Relaxed point defects in Zr5O2N (C2/c)

Each is one defect in a periodic cell, named by the atoms that it adds and removes. Nearby atoms may have rearranged, and its site needn't be the most stable one. Unless it was free, the lattice is the bulk crystal's, which may come from another functional.

One interstitial Be atom (BeN8O16Zr40), relaxed in r2SCAN with the lattice free:
65
Lattice="2.9978 -5.64 -7.8339 -6.0023 0.0061 15.661 -7.9996 -0.0094 -7.8064" pbc="T T T"
Zr -5.728 -4.703 -13.695
Zr -4.713 -4.736 -10.579
O -0.477 -5.612 -10.253
O -5.959 -2.809 -10.26
Zr -6.748 -3.814 -8.237
N -2.512 -2.831 -7.827
Zr -3.741 -4.664 -7.403
Zr -0.7 -3.748 -6.715
Zr -6.226 -0.921 -6.659
O -7.468 -2.838 -6.338
Zr -8.727 -4.694 -5.853
Zr -3.292 -1.882 -5.901
Zr -5.793 -3.755 -5.061
Be -1.486 -2.763 -4.639
Zr -2.809 -4.731 -4.318
Zr -8.26 -1.84 -4.333
N -9.48 -5.64 -3.895
N -4.079 -2.846 -3.886
N -9.486 -0.01 -3.911
Zr -5.255 -1.004 -3.481
Zr 0.296 -3.826 -3.44
Zr -7.712 -4.728 -2.734
Zr -2.313 -1.923 -2.604
O -8.968 -2.827 -2.421
Zr -4.765 -3.775 -1.946
O -0.537 -2.823 -1.481
O -6.044 -0.005 -1.474
Zr -7.294 -1.908 -1.153
Zr -1.797 -4.746 -1.112
Zr -9.746 -3.819 -0.424
Zr -4.282 -0.98 -0.409
N -5.522 -2.813 0.005
N -10.979 -0.01 0.022
Zr -6.749 -4.644 0.445
Zr -1.242 -1.815 0.444
Zr -3.719 -3.706 1.149
Zr -9.205 -0.928 1.162
O -10.424 -2.831 1.483
O -4.976 -0.005 1.516
Zr -6.252 -1.893 1.971
O -2.034 -2.811 2.419
O -7.556 -0.022 2.424
Zr -8.781 -3.747 2.759
Zr -3.275 -0.93 2.755
Zr -5.751 -4.645 3.487
Zr -11.226 -1.832 3.492
N -6.992 -2.837 3.924
Zr -2.74 -3.798 4.339
Zr -8.242 -0.999 4.356
Zr -5.213 -1.906 5.082
O -6.476 -0.018 5.443
Zr -7.765 -3.769 5.871
Zr -2.25 -0.94 5.866
O -3.518 -2.799 6.331
O -9.046 -0.002 6.367
Zr -4.757 -4.714 6.647
Zr -10.297 -1.898 6.668
Zr -7.258 -0.993 7.401
N -13.99 -0.01 7.842
Zr -4.214 -1.847 8.255
O -7.977 -0.007 9.311
O -4.925 -2.83 10.233
O -10.541 -0.011 10.29
Zr -6.205 -0.83 10.477
Zr -5.264 -0.929 13.696
